Relaxed structures: MgSi on amorphous HfO2

The learned potential PET-MAD made the oxide and the electrode by melting and quenching. DFT then relaxed the atoms toward forces of 0.1 eV/Å.

A periodic stack of oxide and electrode (Hf42Mg33O84Si32), relaxed in r2SCAN:
191
Lattice="10.5 0 0 0 10.5 0 0 0 27.0986" pbc="T T T"
Hf 5.258 0.158 0.202
O 8.735 3.052 0.162
Hf 3.893 5.804 0.213
O 6.959 9.25 0.7
Hf 6.857 7.08 0.84
O 1.153 2.227 0.869
O 0.142 7.775 1.078
O 0.557 4.724 1.506
O 5.536 5.723 1.54
O 4.519 9.503 1.639
O 8.895 0.681 1.687
O 3.357 4.364 1.653
O 3.223 6.937 1.85
O 1.823 9.925 1.85
O 5.951 1.145 1.991
Hf 10.384 9.611 1.991
O 8.511 6.528 2.096
Hf 1.861 3.336 2.451
Hf 10.476 6.323 2.477
Hf 6.768 9.728 2.696
O 6.428 7.769 2.778
Hf 3.16 8.775 2.884
Hf 4.321 5.584 3.23
O 8.722 8.895 3.237
Hf 8.97 1.81 3.437
Hf 4.787 1.708 3.509
O 2.769 1.771 3.458
O 1.097 7.769 3.517
O 0.201 2.991 3.66
O 5.085 3.703 3.704
O 10.42 0.222 3.781
O 5.129 10.178 4.038
O 2.442 4.761 4.055
Hf 7.979 7.092 4.084
O 7.839 3.256 4.15
O 9.569 5.676 4.211
O 7.646 0.445 4.271
O 3.982 7.342 4.356
O 6.351 5.897 4.613
O 2.381 9.776 4.679
Hf 1.379 1.108 5.02
O 6.877 8.419 5.344
O 5.526 1.848 5.395
Hf 9.555 3.97 5.392
O 9.745 1.792 5.537
Hf 6.202 3.868 5.496
O 9.691 8.058 5.497
Hf 1.222 8.239 5.482
Hf 9.12 9.983 5.457
Hf 6.025 10.391 5.909
Hf 5.274 7.204 5.97
Hf 2.469 4.627 6.065
O 4.496 5.109 6.063
O 2.356 2.494 6.181
O 7.939 4.534 6.373
O 0.55 10.15 6.389
O 0.495 4.656 6.506
O 2.003 6.714 6.47
O 4.743 9.074 6.698
O 7.811 10.443 6.873
Mg 3.125 2.1 8.102
Mg 0.705 6.13 8.058
Mg 7.646 4.768 8.259
Mg 0.496 10.408 8.437
Si 5.926 2.647 8.468
Mg 4.316 8.828 8.63
Mg 7.793 0.469 8.762
Si 6.008 6.782 8.846
Si 9.873 8.197 9.303
Si 9.891 4.036 9.513
Si 1.936 4.078 9.454
Mg 4.626 4.633 9.644
Si 2.719 0.086 9.885
Si 1.879 8.294 9.862
Si 6.902 8.725 9.904
Si 9.717 1.659 10.121
Mg 5.266 0.863 10.463
Mg 8.621 6.346 10.736
Mg 7.394 3.219 10.798
Mg 2.35 5.94 11.29
Mg 2.656 2.353 11.555
Mg 10.45 3.612 12.001
Mg 3.77 8.554 12.003
Mg 0.108 8.701 12.091
Mg 8.073 0.521 12.183
Si 0.338 0.878 12.151
Si 6.695 8.665 12.265
Mg 5.418 2.874 13.149
Si 8.108 4.826 13.18
Si 8.452 7.282 13.374
Si 2.001 4.234 13.69
Si 3.125 6.383 13.827
Mg 5.786 6.611 13.835
Si 1.975 8.524 14.067
Si 9.924 1.718 14.213
Mg 5.808 10.195 14.235
Si 10.115 4.162 14.543
Si 7.512 1.769 14.613
Mg 0.264 6.688 15.135
Si 7.016 4.034 15.204
Si 3.354 10.042 15.347
Mg 2.077 2.078 15.446
Mg 4.202 4.492 15.779
Si 5.044 8.155 15.943
Mg 0.057 10.017 15.95
Mg 7.927 7.848 16.061
Si 7.638 0.118 16.308
Mg 9.287 2.364 16.837
Mg 2.451 7.927 17.001
Si 7.522 4.269 17.518
Si 4.584 6.491 17.558
Si 2.925 0.226 17.718
Si 6.191 9.193 17.701
Si 3.582 2.616 17.797
Si 10.427 7.684 17.798
Mg 6.251 1.968 17.912
Si 1.204 3.16 17.93
Mg 9.94 5.095 18.347
Si 0.549 0.875 18.443
Mg 8.795 9.734 18.471
Mg 2.715 5.275 18.886
Mg 7.004 6.582 18.856
Mg 4.418 8.048 19.679
Mg 1.854 9.546 19.722
O 5.848 1.671 19.829
Si 1.105 7.101 19.914
O 8.265 10.336 20.29
O 10.002 4.7 20.36
Hf 4.205 2.606 20.606
O 2.958 4.384 20.749
Hf 0.971 3.345 20.767
O 7.636 6.786 20.779
O 4.974 6.602 20.993
O 5.476 9.065 21.001
Hf 6.461 0.269 21.077
Hf 9.961 0.113 21.296
O 2.46 1.892 21.3
O 10.054 2.112 21.483
Hf 9.316 6.095 21.619
O 1.441 10.036 21.665
O 5.322 3.912 21.793
O 9.722 8.598 22.033
O 4.686 0.958 22.136
Hf 3.949 5.488 22.229
Hf 6.325 7.659 22.171
O 7.234 1.579 22.49
Hf 1.234 8.077 22.504
O 8.623 4.243 22.573
Hf 2.894 0.473 22.792
O 0.954 3.676 22.92
O 2.322 6.416 22.914
Hf 6.834 3.483 23.006
O 7.02 9.552 23.022
O 9.705 0.434 23.291
O 10.396 6.311 23.396
O 7.967 7.099 23.41
O 3.083 9.038 23.353
Hf 9.8 2.528 23.54
O 4.984 7.023 23.589
O 3.435 4.325 23.894
Hf 8.979 8.964 23.96
Hf 1.442 5.126 24.303
O 0.537 8.762 24.334
Hf 6.641 0.671 24.359
O 5.512 2.467 24.43
O 2.533 1.331 24.576
O 6.988 4.769 24.554
O 8.029 2.386 24.696
O 9.935 4.144 24.894
Hf 8.785 5.938 24.935
Hf 4.023 8.193 25.02
Hf 3.752 2.945 25.326
O 5.185 9.944 25.312
O 8.164 10.271 25.307
O 0.05 1.791 25.677
O 9.121 7.806 25.672
O 2.671 6.742 25.753
O 2.051 3.927 25.989
O 0.281 5.93 26.066
Hf 6.949 3.648 26.211
Hf 0.728 7.955 26.221
O 2.445 9.291 26.177
Hf 1.741 0.678 26.535
O 4.951 4.13 26.504
O 6.706 1.449 26.559
O 5.171 7.268 26.57
Hf 8.862 1.032 26.721
O 7.734 5.562 26.739
Hf 0.151 3.751 26.813
O 3.672 1.401 26.913
O 10.461 10.079 27.015

A periodic stack of oxide and electrode (Hf42Mg33O84Si32), relaxed in r2SCAN:
191
Lattice="10.5 0 0 0 10.5 0 0 0 26.8869" pbc="T T T"
O 0.989 0.916 0.147
O 6.85 8.871 0.063
O 9.591 7.982 0.227
Hf 7.4 0.306 0.29
Hf 5.711 3.193 0.294
O 5.298 1.146 0.424
O 7.649 2.37 0.562
Hf 2.794 7.416 0.696
O 4.115 9.013 0.773
O 1.416 5.787 0.86
O 7.314 6.964 1.693
O 8.882 10.273 1.657
O 2.87 0.861 1.797
O 10.297 3.487 1.824
O 6.495 4.385 1.842
O 4.328 6.608 1.791
Hf 5.699 8.265 1.811
O 4.396 3.076 1.902
Hf 0.788 1.549 2.054
O 1.634 8.248 2.111
Hf 10.078 8.565 2.137
O 6.375 10.147 2.253
Hf 8.13 3.19 2.456
O 9.766 6.514 2.532
Hf 4.758 1.014 2.656
Hf 0.68 5.035 2.697
Hf 4.626 4.849 2.849
O 0.616 10.331 3.126
O 6.824 1.888 3.231
O 9.407 1.727 3.349
O 2.624 4.839 3.386
O 4.131 9.548 3.508
Hf 7.983 0.17 3.664
O 1.541 2.413 3.74
Hf 7.987 6.654 3.677
O 8.702 8.619 3.685
O 6.096 7.555 3.779
O 8.314 4.639 3.881
Hf 2.157 9.108 3.948
O 0.655 7.75 4.387
O 4.316 1.763 4.479
O 5.001 4.561 4.707
O 0.365 5.04 4.793
Hf 0.326 1.306 5.061
O 3.162 7.687 5.089
O 6.407 10.264 5.068
Hf 3.01 3.221 5.184
Hf 5.036 8.554 5.273
O 9.221 10.489 5.283
O 1.263 9.969 5.627
Hf 1.64 6.357 5.707
O 8.623 6.822 5.668
Hf 9.861 8.627 5.838
O 9.589 2.556 6.02
Hf 9.083 4.477 5.957
O 1.922 1.92 6.238
Hf 5.364 1.094 6.28
O 2.995 5.004 6.283
O 5.62 7.039 6.437
O 4.154 10.085 6.449
O 7.154 4.446 6.601
O 4.488 2.905 6.824
Hf 5.159 5.044 6.839
O 0.709 7.528 6.984
Mg 2.346 10.471 7.275
Mg 7.432 7.15 7.394
Mg 9.479 1.792 7.915
Si 8.63 9.58 8.196
Si 10.201 4.577 8.397
Si 6.964 0.896 8.547
Mg 7.501 3.766 8.541
Mg 3.705 2.754 8.784
Mg 0.661 7.178 8.928
Si 1.072 2.745 9.259
Si 6.355 5.88 9.492
Si 4.114 5.21 9.613
Si 2.695 9.123 9.709
Mg 0.529 0.152 9.914
Mg 5.257 9.727 10.028
Si 9.164 8.436 10.181
Mg 9.038 5.622 10.581
Si 2.751 6.823 10.658
Si 7.078 1.485 10.925
Si 6.99 7.805 11.016
Mg 5.882 3.907 11.301
Si 0.464 3.327 11.479
Si 8.633 3.093 11.92
Si 1.183 5.654 12.093
Si 9.892 9.69 12.097
Mg 2.229 9.354 12.323
Mg 2.989 3.134 12.372
Si 7.606 10.129 12.445
Mg 4.683 6.695 12.545
Si 0.061 7.611 13.055
Mg 7.82 5.204 13.431
Si 6.913 8.075 13.431
Mg 0.498 1.451 13.593
Mg 5.826 1.611 13.562
Si 3.22 0.812 13.801
Si 5.387 4.506 14.12
Si 8.508 2.522 14.258
Si 1.743 4.885 14.326
Mg 4.7 9.164 14.538
Si 8.879 7.345 14.688
Mg 8.323 10.255 15.14
Si 3.699 5.979 15.206
Mg 1.52 7.682 15.327
Mg 3.53 3.065 15.457
Mg 9.851 4.701 15.458
Mg 6.44 5.945 16.148
Mg 2.573 0.296 16.362
Mg 6.739 2.559 16.38
Si 5.76 10.316 16.742
Si 10.437 0.102 16.928
Mg 9.402 7.571 17.327
Mg 4.014 8.071 17.405
Si 6.711 8.184 17.494
Si 3.784 5.373 17.606
Si 4.383 1.676 17.699
Si 1.344 8.848 17.889
Mg 9.535 2.366 17.967
Si 7.805 4.52 17.962
Si 10.229 4.983 18.024
Mg 2.049 3.322 18.207
Mg 8.045 10.236 18.198
Mg 5.503 3.814 18.994
Mg 1.744 6.415 19.009
Mg 6.334 6.565 19.587
O 9.562 2.447 20
O 7.48 10.158 20.107
O 2.172 2.719 20.166
Hf 8.869 4.726 20.445
Hf 3.855 1.689 20.508
O 5.791 2.403 20.521
Mg 2.505 9.279 20.468
Hf 7.818 1.623 20.68
O 5.279 4.972 20.83
O 5.101 7.71 20.801
O 4.186 10.274 20.813
O 2.278 6.207 21.034
O 7.846 6.413 20.973
O 1.298 0.307 21.074
Hf 0.582 2.283 21.334
Hf 5.997 9.519 21.258
O 0.181 4.399 21.437
O 7.809 3.511 21.71
Hf 4.111 6.308 21.782
O 10.084 7.73 21.853
O 9.438 1.005 22.148
O 6.726 0.706 22.315
Hf 5.805 3.549 22.325
Hf 0.221 9.658 22.349
Hf 0.735 6.063 22.436
O 2.06 8.523 22.441
O 4.044 2.365 22.48
Hf 8.251 7.3 22.769
O 6.528 8.524 22.957
O 4.225 4.683 23.212
O 1.273 2.308 23.262
O 9.3 5.608 23.287
O 8.982 9.341 23.444
O 6.652 5.45 23.513
O 4.282 7.229 23.665
O 1.755 5.048 23.825
Hf 8.02 1.038 23.856
O 6.808 2.793 24.043
Hf 2.92 3.192 24.093
O 0.837 10.109 24.248
Hf 2.596 8.259 24.404
O 9.313 2.598 24.505
Hf 8.204 4.316 24.469
O 0.619 7.309 24.527
Hf 5.061 5.558 24.907
O 8.126 7.665 24.94
Hf 5.938 8.797 24.93
O 4.077 9.536 25.033
O 6.735 0.138 25.142
O 2.787 1.482 25.245
Hf 0.534 1.614 25.166
Hf 9.896 8.881 25.309
O 9.188 0.299 25.713
O 1.229 3.489 25.714
O 4.34 3.83 25.726
O 2.924 6.536 25.73
Hf 0.922 5.431 25.765
O 6.833 4.789 26.03
O 9.357 5.337 25.991
O 5.751 7.055 26.018
O 1.881 8.931 26.327
Hf 3.062 0.146 26.727
Hf 7.824 6.664 26.674

A periodic stack of oxide and electrode (Hf42Mg33O84Si32), relaxed in r2SCAN:
191
Lattice="10.5 0 0 0 10.5 0 0 0 26.3388" pbc="T T T"
Hf 8.515 7.022 0.037
O 6.412 0.994 0.084
Hf 2.91 10.316 0.232
O 1.189 0.902 0.376
Hf 1.25 4.701 0.459
Hf 6.405 9.639 0.823
O 8.021 2.889 0.928
O 10.187 6.391 0.916
O 7.47 5.724 1.108
O 2.203 6.427 1.246
O 10.457 3.424 1.266
O 4.833 3.069 1.355
O 4.735 6.477 1.443
O 7.831 8.248 1.621
O 3.934 0.613 1.805
Hf 0.82 7.951 1.889
O 2.554 9.058 1.938
O 10.157 9.684 1.882
Hf 10.398 1.287 1.971
Hf 6.451 2.011 1.962
O 2.529 4.056 2.04
O 7.608 0.29 2.177
Hf 8.83 4.267 2.314
Hf 6.401 6.926 2.536
O 5.463 8.863 2.469
O 1.571 1.352 2.89
Hf 3.452 2.357 2.976
Hf 3.283 5.791 2.969
O 7.333 3.205 3.391
Hf 8.646 9.518 3.367
O 10.197 5.264 3.5
O 7.614 5.586 3.532
Hf 3.775 9.6 3.483
O 5.462 1.388 3.587
O 10.088 7.92 3.819
O 9.851 0.598 4
O 5.243 6.163 4.05
O 4.396 3.779 4.154
O 3.429 7.668 4.154
O 7.551 8.057 4.306
O 3.413 0.825 4.605
O 1.699 9.474 4.553
O 1.99 2.881 4.697
O 2.252 5.429 4.742
Hf 1.416 7.497 4.837
Hf 8.522 2.124 4.884
Hf 8.836 6.465 4.878
O 7.521 0.241 4.984
Hf 1.266 0.906 4.983
Hf 6.405 4.526 4.99
Hf 0.376 4.206 5.097
O 8.767 4.234 5.383
O 5.061 9.273 5.397
Hf 5.398 0.973 5.554
O 6.663 2.645 5.83
O 10.284 2.256 5.925
Hf 4.487 7.157 5.888
Hf 3.313 3.844 5.998
O 0.059 6.282 5.983
Mg 7.005 9.062 5.957
O 7.18 6.13 6.103
O 4.768 5.175 6.328
O 4.252 2.24 6.702
O 2.618 7.32 6.727
O 1.543 4.15 6.971
Mg 1.129 5.979 7.657
Si 1.67 0.426 7.756
Mg 0.34 2.718 7.873
Mg 7.468 6.231 8.05
Si 8.494 9.035 8.129
Si 6.744 0.125 8.304
Mg 2.845 8.691 8.293
Mg 5.187 2.46 8.405
Si 5.165 7.36 8.732
Si 0.023 9.769 9.027
Si 9.452 4.707 9.084
Si 3.088 0.887 9.614
Si 5.21 4.942 9.58
Si 6.785 8.659 9.845
Mg 2.965 3.615 10.21
Si 0.948 5.47 10.262
Mg 7.382 3.602 10.36
Si 0.882 7.966 10.402
Mg 3.39 6.701 10.586
Mg 5.564 0.589 10.684
Mg 9.305 0.519 11.012
Mg 8.816 6.595 10.971
Si 1.534 1.576 11.313
Mg 10.075 3.418 11.461
Mg 2.925 9.625 11.701
Mg 5.085 4.567 12.384
Mg 6.515 8.893 12.673
Mg 0.029 8.464 12.791
Si 3.167 2.441 12.897
Si 8.182 4.61 12.875
Mg 1.884 5.012 12.869
Mg 7.361 1.926 12.979
Si 3.95 7.326 13.078
Si 4.793 0.67 13.255
Si 8.734 10.158 13.604
Mg 0.876 0.607 13.825
Si 2.299 8.732 14.201
Mg 8.53 6.901 14.395
Si 5.796 6.931 14.515
Si 0.869 6.703 14.551
Si 6.614 4.631 14.684
Si 1.722 2.965 14.8
Mg 9.431 3.29 15.024
Mg 5.357 2.388 15.257
Mg 3.377 5.832 15.427
Si 7.812 0.847 15.506
Mg 4.649 9.951 15.852
Mg 9.571 9.21 16.215
Si 1.823 9.067 16.489
Si 3.088 3.452 16.709
Si 7.789 4.855 16.821
Si 5.462 7.573 16.764
Si 0.772 6.817 16.877
Si 7.825 7.258 17.027
Mg 1.455 1.152 17.052
Si 9.262 1.161 17.384
Si 4.335 1.541 17.628
Mg 5.131 4.953 17.831
Mg 7.009 2.323 18.016
Si 1.9 4.984 18.035
Mg 9.871 3.664 18.135
Mg 3.235 7.547 18.134
Mg 9.386 6.781 19.007
Mg 9.166 10.175 19.525
O 4.606 4.321 19.774
O 9.21 4.76 19.884
O 0.567 6.623 20.015
O 6.761 2.709 20.072
O 6.367 6.391 20.088
O 3.181 7.971 20.127
O 0.621 10.073 20.102
Hf 4.633 2.397 20.189
O 0.779 2.7 20.346
O 8.866 8.354 20.265
O 6.074 9.696 20.542
Hf 0.857 4.704 20.551
Hf 7.367 4.707 20.706
Hf 1.177 8.309 20.796
Hf 4.286 6.002 20.947
O 3.209 1 21.119
O 9.082 0.98 21.13
Hf 7.106 8.038 21.091
Hf 4.177 9.545 21.224
Hf 0.615 1.1 21.426
O 2.612 5.159 21.756
Hf 7.354 1.724 21.907
O 5.333 1.82 22.043
O 5.027 7.724 22.025
O 5.559 5.024 22.13
O 8.035 6.133 22.215
O 2.272 9.316 22.18
O 7.707 3.56 22.456
O 0.201 4.632 22.511
O 0.456 7.598 22.558
O 7.308 8.722 22.998
O 1.551 2.147 23.06
O 4.648 10.065 23.153
Hf 3.584 1.347 23.334
O 10.406 10.459 23.374
Hf 9.825 6.174 23.463
O 7.521 0.897 23.724
O 3.792 3.344 23.675
Hf 1.94 4.255 23.667
Hf 6.687 5.118 23.771
Hf 5.44 8.413 24.046
Hf 1.533 8.663 24.036
O 3.32 7.681 24.16
Hf 8.682 9.711 24.22
O 2.22 0.028 24.511
O 9.58 2.837 24.644
O 5.617 6.504 24.721
O 0.852 5.622 24.787
O 8.372 5.705 24.811
O 9.77 8.018 24.762
Hf 0.494 1.465 24.886
O 6.27 3.541 24.997
O 3.972 1.417 25.404
Hf 7.886 2.164 25.38
O 1.704 3.171 25.448
O 7.225 8.734 25.511
O 3.274 5.076 25.628
O 9.2 0.516 25.729
Hf 4.371 3.322 25.734
O 4.65 8.993 26.036
O 1.847 8.44 26.069
Hf 3.562 7.039 26.153

A periodic stack of oxide and electrode (Hf42Mg33O84Si32), relaxed in r2SCAN:
191
Lattice="10.5 0 0 0 10.5 0 0 0 27.0776" pbc="T T T"
O 9.181 8.407 0.003
O 10.011 0.288 0.081
O 5.211 0.783 0.296
Hf 3.389 7.401 0.396
Hf 3.413 2.233 0.525
Hf 7.421 7.382 0.505
O 7.676 0.123 0.918
O 1.548 1.369 0.948
O 4.264 5.641 0.937
O 9.206 6.135 0.933
O 9.252 2.953 1.104
O 3.196 9.408 1.098
O 1.593 6.574 1.244
O 5.447 7.974 1.164
Hf 6.988 2.007 1.387
O 6.846 5.482 1.508
O 5.206 3.176 1.627
Hf 5.149 9.896 1.754
O 0.852 9.512 1.903
Hf 9.343 9.597 1.924
O 2.569 3.581 2.036
Hf 8.844 4.647 2.184
O 3.671 1.23 2.37
O 7.729 8.3 2.377
Hf 2.229 5.447 2.832
O 7.63 3.123 2.944
Hf 5.29 5.777 2.88
O 3.59 7.037 2.928
Hf 2.189 0.027 2.992
O 6.192 0.71 2.969
O 0.173 4.551 3.148
O 9.16 0.479 3.292
Hf 3.971 3.054 3.504
O 4.251 9.594 3.584
O 9.775 8.277 3.789
O 8.064 5.522 3.954
O 1.425 1.465 4.203
Hf 7.809 7.558 4.249
O 5.528 4.191 4.278
O 5.759 7.228 4.337
Hf 0.594 3.251 4.599
O 2.511 4.109 4.716
O 1.8 6.727 4.694
Hf 3.728 7.937 4.775
Hf 5.562 0.252 4.878
Hf 7.367 3.624 4.907
O 2.032 9.378 4.853
Hf 8.737 0.612 5.14
O 4.094 1.564 5.058
O 9.299 2.562 5.118
O 7.352 9.45 5.257
O 6.945 1.664 5.443
Hf 0.407 8.191 5.398
O 8.943 7.295 6.039
Mg 2.816 0.418 6.15
O 4.484 9.515 6.166
O 0.36 4.482 6.26
O 3.851 6.69 6.35
O 9.961 9.921 6.27
Hf 2.256 5.42 6.432
O 7.931 4.497 6.616
O 0.796 6.945 7.066
Hf 9.443 5.693 7.213
Mg 7.96 8.717 7.162
Mg 4.965 6.089 7.84
Si 4.272 3.498 7.94
Mg 10.191 0.124 8.144
Mg 4.583 9.263 8.139
Mg 7.025 3.802 8.286
Si 2.129 10.163 8.8
Si 7.58 0.221 8.905
Si 7.365 6.65 8.962
Mg 1.375 7.503 8.955
Si 2.729 4.954 9.09
Si 8.912 2.218 9.369
Mg 3.973 1.512 9.735
Mg 0.411 3.99 9.82
Si 9.513 6.306 9.937
Si 5.517 7.582 10.093
Mg 8.577 8.79 10.521
Si 5.97 9.98 10.525
Mg 5.013 4.274 10.631
Mg 0.934 1.208 10.699
Si 3.391 6.554 10.812
Mg 3.237 9.294 11.095
Mg 8.153 4.206 11.267
Mg 6.466 1.542 12.118
Mg 10.195 6.901 12.391
Si 3.376 5.126 12.758
Mg 3.444 2.275 12.881
Mg 0.85 3.846 13.027
Mg 6.417 8.561 12.979
Si 10.407 0.93 13.05
Si 9.088 9.285 13.248
Si 8.708 2.54 13.319
Mg 6.039 4.338 13.604
Si 3.77 8.857 13.634
Si 4.575 6.629 14.128
Mg 1.205 9.389 14.134
Mg 1.632 6.4 14.48
Si 5.461 1.683 14.718
Mg 9.086 5.015 14.67
Si 1.374 1.656 14.823
Si 9.375 7.723 15.072
Si 5.202 9.91 15.188
Si 7.673 2.191 15.445
Mg 7.885 9.995 15.661
Si 1.117 3.847 15.889
Mg 3.604 4.967 16.014
Mg 6.421 6.417 16.139
Mg 3.648 8.059 16.419
Si 0.897 8.109 16.593
Si 0.969 0.136 16.748
Mg 3.687 1.994 16.745
Si 7.78 4.108 16.795
Si 8.357 7.832 17.311
Si 5.488 4.067 17.515
Mg 9.302 1.549 17.553
Si 10.056 4.237 17.684
Si 10.246 6.637 18.203
Si 4.534 6.2 18.364
Si 2.157 1.119 18.644
Mg 2.073 5.146 18.876
Mg 2.475 8.985 19.249
Mg 6.301 8.159 19.255
O 8.882 0.986 19.37
Si 0.726 2.911 19.509
Mg 6.084 4.114 20.012
O 0.679 8.901 20.113
Hf 0.132 0.275 20.376
O 3.641 8.164 20.646
O 7.987 3.962 20.737
O 6.019 2.166 20.757
O 1.967 5.804 20.839
Hf 7.979 1.98 20.893
Hf 0.285 7.114 21.061
O 6.295 9.09 21.076
O 6.048 5.708 21.243
Hf 4.057 6.16 21.195
O 3.756 4.055 21.372
O 8.738 7.456 21.351
O 9.001 0.026 21.674
O 3.702 0.56 21.751
Hf 1.625 3.952 21.909
Hf 7.961 5.572 22.046
O 10.114 5.352 22.056
Hf 4.425 9.252 22.13
O 0.988 0.636 22.257
Hf 4.645 2.36 22.265
Hf 7.751 8.887 22.496
O 1.116 7.85 22.632
O 8.131 1.967 22.909
O 4.154 7.092 23.048
O 0.273 3.055 23.305
O 2.837 2.818 23.353
O 7.292 7.064 23.356
Hf 9.888 1.021 23.468
O 5.812 3.326 23.499
O 1.897 5.261 23.554
O 5.878 9.168 23.655
O 3.006 9.307 23.706
Hf 2.507 0.731 23.779
O 8.245 4.562 23.857
O 4.6 1.024 23.955
O 8.859 9.758 24.091
Hf 10.204 4.835 24.158
Hf 2.131 7.421 24.237
Hf 7.3 2.755 24.638
Hf 5.734 7.187 24.674
O 0.059 6.753 24.756
O 0.838 0.518 24.958
Hf 3.064 4.276 25.031
O 4.774 5.429 25.107
O 6.845 0.843 25.277
O 9.204 1.929 25.305
Hf 5.098 10.293 25.419
O 4.237 8.176 25.73
O 3.139 0.51 25.946
O 2.389 6.006 25.941
O 6.786 8.787 26.049
Hf 8.365 10.16 26.015
O 6.87 6.167 26.085
O 1.949 3.1 26.243
O 4.425 3.227 26.153
O 10.349 4.534 26.151
O 1.558 8.263 26.208
O 7.058 3.19 26.686
Hf 0.047 2.434 26.8
Hf 0.267 6.557 26.758
Hf 5.671 4.67 26.908
Hf 1.495 10.147 26.876

A periodic stack of oxide and electrode (Hf42Mg33O84Si32), relaxed in r2SCAN:
191
Lattice="10.5 0 0 0 10.5 0 0 0 26.8173" pbc="T T T"
Hf 6.396 3.868 0.026
Hf 1.422 0.924 0.143
Hf 2.554 4.531 0.183
Hf 8.04 1.061 0.623
O 9.993 1.719 0.605
O 8.161 4.95 0.682
Hf 0.806 7.873 0.779
O 6.184 1.941 0.911
O 2.344 9.484 1.044
O 2.035 6.304 1.246
O 0.409 4.221 1.295
O 10.154 9.376 1.492
O 7.58 7.222 1.847
O 4.839 9.153 1.867
O 7.577 10.004 1.855
O 1.543 1.64 2.026
O 6.083 4.451 2.007
O 2.902 4.064 2.139
O 8.216 2.552 2.199
O 10.376 6.97 2.53
Hf 10.209 2.599 2.587
Hf 7.847 5.276 2.712
O 4.556 1.04 2.875
Hf 6.112 2.598 2.924
Hf 1.081 5.363 2.881
Hf 8.965 8.471 2.855
Hf 3.129 9.437 3.064
Hf 2.969 2.395 3.28
Hf 6.124 9.986 3.318
O 9.639 4.513 3.393
O 2.108 7.929 3.768
O 2.228 0.398 4.132
O 6.936 1.171 4.098
O 1.349 3.38 4.067
O 9.761 1.435 4.154
O 4.617 3.269 4.17
O 8.275 6.6 4.239
O 7.262 3.934 4.428
O 7.577 9.072 4.353
O 4.652 9.099 4.526
O 10.127 8.995 4.597
O 0.733 5.68 5.124
Hf 0.59 0.372 5.299
Hf 8.131 2.17 5.48
Hf 9.129 5.418 5.547
O 5.464 6.099 5.488
Hf 1.181 7.69 5.559
Hf 5.32 4.142 5.882
O 9.642 3.486 5.966
Hf 4.926 7.792 6.146
Hf 1.294 3.682 6.19
Hf 8.548 8.915 6.164
O 6.295 2.358 6.313
O 3.261 4.209 6.26
O 8.97 0.424 6.429
O 1.328 1.775 6.432
O 2.932 7.26 6.379
O 9.693 7.199 6.581
O 1.117 9.433 6.647
O 6.707 8.65 6.852
Mg 3.097 5.64 7.651
Si 7.551 4.937 7.907
Mg 5.867 1.594 8.002
Mg 9.156 0.926 8.449
Mg 1.493 10.039 8.528
Mg 9.577 6.582 8.631
Si 5.55 4.12 8.93
Si 4.692 7.216 8.915
Mg 6.684 8.998 8.911
Si 1.053 4.329 8.98
Si 7.763 2.957 9.213
Si 9.257 9.082 9.53
Si 4.647 0.165 9.63
Si 0.773 1.96 9.662
Mg 3.343 2.566 9.82
Si 6.581 6.107 9.865
Si 3.31 8.746 9.968
Mg 3.217 5.651 10.68
Si 0.225 5.437 10.974
Mg 0.857 8.156 11.058
Mg 6.462 1.803 11.294
Mg 8.236 4.333 11.398
Mg 8.467 7.397 11.533
Mg 9.565 0.252 11.768
Si 1.42 1.741 11.967
Mg 3.936 0.331 12.207
Si 3.253 8.215 12.288
Si 0.182 3.778 12.739
Mg 3.456 3.428 12.897
Mg 4.999 6.225 13.193
Mg 1.681 6.156 13.279
Si 8.728 2.392 13.384
Si 6.696 3.914 13.607
Mg 1.58 9.782 13.695
Mg 7.134 9.958 13.75
Si 9.539 8.492 13.77
Si 5.551 1.755 13.887
Mg 9.123 5.484 14.331
Si 5.498 8.072 15.098
Si 3.142 4.872 15.185
Mg 9.88 0.634 15.277
Si 4.002 2.539 15.649
Si 3.311 9.016 15.648
Mg 0.714 7.646 15.853
Mg 5.796 5.138 15.991
Mg 7.968 2.899 16.1
Si 1.752 1.822 16.193
Mg 8.192 8.385 16.228
Mg 5.642 0.194 16.283
Si 1.569 4.223 16.919
Si 9.765 5.062 16.884
Mg 3.425 6.689 17.168
Si 5.947 7.542 17.447
Si 5.609 2.736 17.455
Si 8.531 0.235 17.587
Si 10.426 9.2 17.916
Si 1.632 0.301 18.017
Si 3.839 9.271 18.105
Mg 10.044 2.501 18.446
Mg 0.705 6.662 18.835
Mg 3.55 1.919 18.878
Mg 8.258 6.201 18.954
Mg 6.199 0.224 19.081
Mg 5.293 5.205 19.14
Si 2.487 4.564 19.157
O 7.116 4.832 19.697
O 9.928 5.915 20.235
O 9.59 3.187 20.325
O 7.984 7.659 20.332
O 7.249 1.419 20.379
Hf 1.455 9.608 20.428
O 5.065 6.753 20.556
O 4.059 1.345 20.739
O 1.245 7.608 20.723
Hf 7.48 3.312 20.824
O 9.934 9.512 20.928
O 6.216 9.603 20.855
Hf 0.5 4.368 21.086
Hf 3.173 6.901 21.074
O 3.361 9.024 21.416
Hf 8.186 10.412 21.423
Hf 9.646 7.477 21.526
O 5.579 3.621 21.728
Hf 6.527 7.557 21.704
Hf 3.731 3.02 21.947
O 2.844 5.009 21.869
Hf 4.724 10.371 22.001
O 1.431 2.833 22.223
O 1.473 10.355 22.402
O 8.096 6.302 22.556
O 9.313 1.046 22.707
O 7.99 8.849 22.684
O 8.039 3.486 22.786
O 0.38 5.578 22.862
O 6.825 0.599 23.108
O 5.574 6.208 23.195
O 3.975 1.277 23.301
O 2.897 7.16 23.281
O 0.073 8.129 23.29
O 5.416 8.731 23.311
Hf 0.63 1.431 23.362
Hf 7.086 4.999 23.74
Hf 2.235 5.239 23.835
O 3.376 3.572 23.982
Hf 1.794 8.96 23.975
Hf 8.014 1.957 24.189
Hf 7.02 9.459 24.494
O 9.999 2.576 24.622
O 6.198 3.102 24.682
Hf 10.022 6.76 24.702
Hf 4.668 7.156 24.735
O 1.189 0.212 24.98
O 8.713 5.154 25.009
O 8.245 7.869 25.018
Hf 4.42 2.104 25.113
O 3.481 8.821 25.242
O 0.853 5.131 25.441
O 5.576 0.319 25.487
O 8.227 0.284 25.513
O 3.352 5.854 25.505
O 1.044 7.939 25.558
O 6.211 5.674 25.702
O 5.925 8.262 26.055
O 8.061 2.801 26.173
O 1.587 2.846 26.291
Hf 9.952 3.786 26.253
O 3.418 1 26.557
O 4.356 3.619 26.588
Hf 7.665 6.847 26.677
O 9.699 6.902 26.783
Hf 4.408 9.731 26.751
